Relaxed surfaces of Fe3PtN (Pm-3m)

Miller indices refer to the conventional cell with roughly a = 3.8 Å. A slab's termination, or an adsorbate's site, needn't be the most stable one. Unless it was free, the lattice is the bulk crystal's, which may come from another functional.

A (100) slab (9 Fe, 3 N and 3 Pt atoms, net moment 25.9 μB), relaxed in RPBE with the first 7 atoms held:
15
Lattice="3.8845 0 0 0 3.8845 0 0 0 23.9312" pbc="T T F"
Fe 1.942 1.942 5.8
Pt 0 0 5.938
Fe 1.942 0 7.797
Fe 0 1.942 7.797
N 1.942 1.942 7.832
Pt 0 0 9.744
Fe 1.942 1.942 9.744
Fe 1.942 0 11.69
Fe 0 1.942 11.69
N 1.942 1.942 11.697
Pt 0 0 13.645
Fe 1.942 1.942 13.653
Fe 1.942 0 15.472
Fe 0 1.942 15.472
N 1.942 1.942 15.68

A (100) slab with O added as an adsorbate (36 Fe, 12 N, 1 O and 12 Pt atoms, net moment 102.9 μB), relaxed in RPBE with the first 32 atoms held:
61
Lattice="7.769 0 0 0 7.769 0 0 0 23.9312" pbc="T T F"
N 1.942 1.942 5.759
N 5.827 1.942 5.759
N 1.942 5.827 5.759
N 5.827 5.827 5.759
Fe 1.942 0 5.968
Fe 5.827 0 5.968
Fe 0 1.942 5.968
Fe 3.884 1.942 5.968
Fe 1.942 3.884 5.968
Fe 5.827 3.884 5.968
Fe 0 5.827 5.968
Fe 3.884 5.827 5.968
Pt 0 0 7.791
Pt 3.884 0 7.791
Fe 1.942 1.942 7.787
Fe 5.827 1.942 7.787
Pt 0 3.884 7.791
Pt 3.884 3.884 7.791
Fe 1.942 5.827 7.787
Fe 5.827 5.827 7.787
Fe 1.942 0 9.744
Fe 5.827 0 9.744
Fe 0 1.942 9.744
N 1.942 1.942 9.744
Fe 3.884 1.942 9.744
N 5.827 1.942 9.744
Fe 1.942 3.884 9.744
Fe 5.827 3.884 9.744
Fe 0 5.827 9.744
N 1.942 5.827 9.744
Fe 3.884 5.827 9.744
N 5.827 5.827 9.744
Fe 1.926 1.926 11.705
Fe 5.822 1.949 11.687
Pt 3.884 3.884 11.69
Pt 7.764 3.884 11.691
Fe 1.949 5.822 11.687
Fe 5.823 5.823 11.691
Pt 3.884 7.764 11.691
Pt 7.766 7.766 11.693
Fe 5.826 0.014 13.634
Fe 3.86 1.948 13.61
N 5.794 1.96 13.592
Fe 7.742 1.954 13.634
Fe 1.948 3.86 13.61
Fe 0.014 5.826 13.634
N 1.96 5.794 13.592
N 5.845 5.845 13.591
Fe 1.954 7.742 13.634
N 1.912 1.912 13.658
Fe 5.802 3.906 13.683
Fe 3.906 5.802 13.683
Pt 0.006 0.006 15.477
Pt 3.941 0.008 15.472
Pt 0.008 3.941 15.472
Fe 5.971 1.971 15.595
Pt 3.867 3.867 15.624
Fe 5.681 5.681 15.584
Fe 1.971 5.971 15.595
Fe 1.954 1.954 15.672
O 2.766 2.766 16.996

A (100) slab with O added as an adsorbate (36 Fe, 12 N, 1 O and 12 Pt atoms, net moment 103.6 μB), relaxed in RPBE with the first 28 atoms held:
61
Lattice="7.769 0 0 0 7.769 0 0 0 23.9312" pbc="T T F"
Fe 1.942 1.942 5.8
Fe 5.827 1.942 5.8
Fe 1.942 5.827 5.8
Fe 5.827 5.827 5.8
Pt 0 0 5.938
Pt 3.884 0 5.938
Pt 0 3.884 5.938
Pt 3.884 3.884 5.938
Fe 1.942 0 7.797
Fe 5.827 0 7.797
Fe 0 1.942 7.797
N 1.942 1.942 7.832
Fe 3.884 1.942 7.797
N 5.827 1.942 7.832
Fe 1.942 3.884 7.797
Fe 5.827 3.884 7.797
Fe 0 5.827 7.797
N 1.942 5.827 7.832
Fe 3.884 5.827 7.797
N 5.827 5.827 7.832
Pt 0 0 9.744
Pt 3.884 0 9.744
Fe 1.942 1.942 9.744
Fe 5.827 1.942 9.744
Pt 0 3.884 9.744
Pt 3.884 3.884 9.744
Fe 1.942 5.827 9.744
Fe 5.827 5.827 9.744
Fe 1.959 0 11.692
Fe 5.811 0 11.692
Fe 0 1.91 11.687
N 1.948 1.937 11.699
Fe 3.885 1.927 11.692
N 5.822 1.937 11.699
Fe 1.975 3.885 11.687
Fe 5.795 3.885 11.687
N 1.948 5.832 11.699
Fe 3.885 5.843 11.692
N 5.822 5.832 11.699
Fe 0 5.86 11.687
Pt 0.001 3.885 13.5
Pt 0.001 0 13.662
Pt 3.885 0 13.662
Fe 1.928 1.958 13.658
Fe 5.843 1.958 13.658
Pt 3.885 3.885 13.662
Fe 1.928 5.812 13.658
Fe 5.843 5.812 13.658
Fe 1.904 0.001 15.446
Fe 5.868 0.001 15.446
Fe 3.886 1.983 15.446
Fe 3.886 5.787 15.446
Fe 0.002 2.041 15.538
Fe 1.846 3.885 15.538
Fe 5.927 3.885 15.538
Fe 0.002 5.729 15.538
N 1.971 1.916 15.654
N 5.802 1.916 15.655
N 1.971 5.854 15.654
N 5.802 5.855 15.655
O 0.002 3.885 16.474

A (100) slab with O added as an adsorbate (36 Fe, 12 N, 1 O and 12 Pt atoms, net moment 103.6 μB), relaxed in RPBE with the first 32 atoms held:
61
Lattice="7.769 0 0 0 7.769 0 0 0 23.9312" pbc="T T F"
N 1.942 1.942 5.759
N 5.827 1.942 5.759
N 1.942 5.827 5.759
N 5.827 5.827 5.759
Fe 1.942 0 5.968
Fe 5.827 0 5.968
Fe 0 1.942 5.968
Fe 3.884 1.942 5.968
Fe 1.942 3.884 5.968
Fe 5.827 3.884 5.968
Fe 0 5.827 5.968
Fe 3.884 5.827 5.968
Pt 0 0 7.791
Pt 3.884 0 7.791
Fe 1.942 1.942 7.787
Fe 5.827 1.942 7.787
Pt 0 3.884 7.791
Pt 3.884 3.884 7.791
Fe 1.942 5.827 7.787
Fe 5.827 5.827 7.787
Fe 1.942 0 9.744
Fe 5.827 0 9.744
Fe 0 1.942 9.744
N 1.942 1.942 9.744
Fe 3.884 1.942 9.744
N 5.827 1.942 9.744
Fe 1.942 3.884 9.744
Fe 5.827 3.884 9.744
Fe 0 5.827 9.744
N 1.942 5.827 9.744
Fe 3.884 5.827 9.744
N 5.827 5.827 9.744
Pt 0.001 0.001 11.693
Pt 3.883 0.001 11.693
Fe 1.942 1.942 11.709
Fe 5.827 1.942 11.685
Pt 0.001 3.883 11.693
Pt 3.883 3.883 11.693
Fe 1.942 5.827 11.685
Fe 5.827 5.827 11.688
Fe 1.942 0.002 13.629
Fe 0.002 1.942 13.629
Fe 3.883 1.942 13.629
N 5.827 1.942 13.588
Fe 1.942 3.883 13.629
Fe 5.827 3.886 13.647
N 1.942 5.827 13.588
Fe 3.886 5.827 13.647
N 5.827 5.827 13.587
Fe 7.767 5.827 13.647
Fe 5.827 7.767 13.647
N 1.942 1.942 13.683
Pt 3.899 3.899 15.481
Pt 7.755 3.899 15.481
Pt 3.899 7.755 15.481
Pt 7.755 7.755 15.481
Fe 5.827 1.942 15.607
Fe 1.942 5.827 15.607
Fe 5.827 5.827 15.631
Fe 1.942 1.942 15.761
O 1.942 1.942 17.399

A (100) slab (36 Fe, 12 N and 12 Pt atoms, net moment 103.7 μB), relaxed in RPBE with the first 28 atoms held:
60
Lattice="7.769 0 0 0 7.769 0 0 0 23.9312" pbc="T T F"
Fe 1.942 1.942 5.8
Fe 5.827 1.942 5.8
Fe 1.942 5.827 5.8
Fe 5.827 5.827 5.8
Pt 0 0 5.938
Pt 3.884 0 5.938
Pt 0 3.884 5.938
Pt 3.884 3.884 5.938
Fe 1.942 0 7.797
Fe 5.827 0 7.797
Fe 0 1.942 7.797
N 1.942 1.942 7.832
Fe 3.884 1.942 7.797
N 5.827 1.942 7.832
Fe 1.942 3.884 7.797
Fe 5.827 3.884 7.797
Fe 0 5.827 7.797
N 1.942 5.827 7.832
Fe 3.884 5.827 7.797
N 5.827 5.827 7.832
Pt 0 0 9.744
Pt 3.884 0 9.744
Fe 1.942 1.942 9.744
Fe 5.827 1.942 9.744
Pt 0 3.884 9.744
Pt 3.884 3.884 9.744
Fe 1.942 5.827 9.744
Fe 5.827 5.827 9.744
Fe 1.943 0 11.691
Fe 5.826 0 11.691
Fe 0 1.942 11.69
N 1.942 1.943 11.696
Fe 3.885 1.942 11.691
N 5.827 1.943 11.696
Fe 1.943 3.885 11.69
Fe 5.826 3.885 11.69
Fe 0 5.828 11.69
N 1.942 5.827 11.696
Fe 3.885 5.828 11.691
N 5.827 5.827 11.696
Pt 0.001 0 13.644
Pt 3.885 0 13.645
Pt 0.001 3.885 13.643
Pt 3.885 3.885 13.644
Fe 1.943 1.943 13.651
Fe 5.828 1.943 13.652
Fe 1.943 5.827 13.651
Fe 5.828 5.827 13.652
Fe 1.943 0.001 15.467
Fe 5.829 0.001 15.467
Fe 0.002 1.945 15.467
Fe 3.886 1.944 15.467
Fe 1.942 3.885 15.467
Fe 5.831 3.885 15.467
Fe 0.002 5.825 15.467
Fe 3.886 5.826 15.467
N 1.944 1.943 15.679
N 5.828 1.943 15.679
N 1.944 5.828 15.679
N 5.829 5.828 15.679
